Relaxed crystal structures

Sr2AgP (R-3m), relaxed in r2SCAN:
{"group": "R-3m", "cell": {"a": 4.508, "c": 22.519}, "sites": [["P", "3a", 0, 0, 0], ["Ag", "3b", 0, 0, 0.5], ["Sr", "6c", 0, 0, 0.2653]]}

K5AgP2 (P63/mmc), relaxed in r2SCAN:
{"group": "P6_3/mmc", "cell": {"a": 5.663, "c": 18.847}, "sites": [["Ag", "2c", "1/3", "2/3", 0.25], ["P", "4f", "1/3", "2/3", 0.122], ["K", "4e", 0, 0, 0.1417], ["K", "2d", "1/3", "2/3", 0.75], ["K", "4f", "1/3", "2/3", 0.9504]]}

Rb5AgP2 (P63/mmc), relaxed in r2SCAN:
{"group": "P6_3/mmc", "cell": {"a": 5.931, "c": 19.385}, "sites": [["Ag", "2c", "1/3", "2/3", 0.25], ["P", "4f", "1/3", "2/3", 0.125], ["Rb", "4e", 0, 0, 0.1443], ["Rb", "2d", "1/3", "2/3", 0.75], ["Rb", "4f", "1/3", "2/3", 0.9506]]}

Cs5AgP2 (P63/mmc), relaxed in r2SCAN:
{"group": "P6_3/mmc", "cell": {"a": 6.2, "c": 19.865}, "sites": [["Ag", "2c", "1/3", "2/3", 0.25], ["P", "4f", "1/3", "2/3", 0.1275], ["Cs", "4e", 0, 0, 0.1461], ["Cs", "2d", "1/3", "2/3", 0.75], ["Cs", "4f", "1/3", "2/3", 0.9507]]}

Cs3Rb2AgP2 (P63/mmc), relaxed in r2SCAN:
{"group": "P6_3/mmc", "cell": {"a": 6.162, "c": 19.293}, "sites": [["Ag", "2c", "1/3", "2/3", 0.25], ["P", "4f", "1/3", "2/3", 0.1237], ["Cs", "4e", 0, 0, 0.1428], ["Cs", "2d", "1/3", "2/3", 0.75], ["Rb", "4f", "1/3", "2/3", 0.9515]]}

Rb5AgP2 (R-3m), relaxed in r2SCAN:
{"group": "R-3m", "cell": {"a": 5.878, "c": 27.44}, "sites": [["Ag", "3a", 0, 0, 0], ["P", "6c", 0, 0, 0.0887], ["Rb", "6c", 0, 0, 0.2168], ["Rb", "6c", 0, 0, 0.3674], ["Rb", "3b", 0, 0, 0.5]]}

Rb5AgP2 (Immm), relaxed in r2SCAN:
{"group": "Immm", "cell": {"a": 6.057, "b": 6.343, "c": 16.212}, "sites": [["Ag", "2a", 0, 0, 0], ["Rb", "2b", 0, 0.5, 0.5], ["P", "4i", 0, 0, 0.1497], ["Rb", "4i", 0, 0, 0.3613], ["Rb", "4j", 0.5, 0, 0.2592]]}
